Relaxed crystal structures

LaBiO4 (P21/c), relaxed in r2SCAN:
{"group": "P2_1/c", "cell": {"a": 7.945, "b": 5.706, "c": 8.001, "beta": 99.07}, "sites": [["La", "4e", 0.1429, 0.2323, 0.3959], ["Bi", "4e", 0.3375, 0.7304, 0.191], ["O", "4e", 0.1169, 0.5146, 0.1681], ["O", "4e", 0.1631, -0.0036, 0.126], ["O", "4e", 0.3283, 0.6259, 0.9365], ["O", "4e", 0.4305, 0.0959, 0.8062]]}

LaBiGeO6 (P312), relaxed in r2SCAN:
{"group": "P312", "cell": {"a": 5.262, "c": 5.234}, "sites": [["La", "1a", 0, 0, 0], ["Ge", "1d", "1/3", "2/3", 0.5], ["Bi", "1f", "2/3", "1/3", 0.5], ["O", "6l", 0.3562, -0.0268, 0.2882]]}

PbLaBiO6 (P312), relaxed in r2SCAN:
{"group": "P312", "cell": {"a": 5.592, "c": 5.197}, "sites": [["La", "1a", 0, 0, 0], ["Pb", "1d", "1/3", "2/3", 0.5], ["Bi", "1f", "2/3", "1/3", 0.5], ["O", "6l", 0.3629, 0.0094, 0.2753]]}

PbLa2TeO8 (P-1), relaxed in r2SCAN:
{"group": "P-1", "cell": {"a": 7.854, "b": 5.656, "c": 7.937, "alpha": 89.03, "beta": 100.33, "gamma": 90.7}, "sites": [["La", "2i", 0.1646, 0.2239, 0.3981], ["La", "2i", 0.1356, 0.2617, 0.8999], ["Pb", "2i", 0.3453, 0.7304, 0.1953], ["Te", "2i", 0.3283, 0.7648, 0.6965], ["O", "2i", 0.1188, 0.5014, 0.1684], ["O", "2i", 0.1187, 0.9536, 0.6727], ["O", "2i", 0.1555, -0.0068, 0.1347], ["O", "2i", 0.1842, 0.4979, 0.6258], ["O", "2i", 0.3202, 0.6397, 0.9229], ["O", "2i", 0.3338, 0.8596, 0.4632], ["O", "2i", 0.4229, 0.0663, 0.7963], ["O", "2i", 0.4506, 0.3838, 0.2959]]}

LaBiO4 (P21), relaxed in r2SCAN:
{"group": "P2_1", "cell": {"a": 8.098, "b": 5.726, "c": 8.043, "beta": 104.35}, "sites": [["La", "2a", 0.1686, 0.24, 0.1603], ["La", "2a", 0.1234, 0.2849, 0.6558], ["Bi", "2a", 0.3329, 0.7379, 0.9559], ["Bi", "2a", 0.3347, 0.7373, 0.4582], ["O", "2a", 0.4348, 0.4043, 0.0423], ["O", "2a", 0.44, 0.4003, 0.4265], ["O", "2a", 0.1056, 0.5335, 0.925], ["O", "2a", 0.1213, 0.5245, 0.3763], ["O", "2a", 0.1804, 1.0248, 0.8929], ["O", "2a", 0.1537, 1.0086, 0.4344], ["O", "2a", 0.3356, 0.8528, 0.2087], ["O", "2a", 0.305, 0.6341, 0.7001]]}
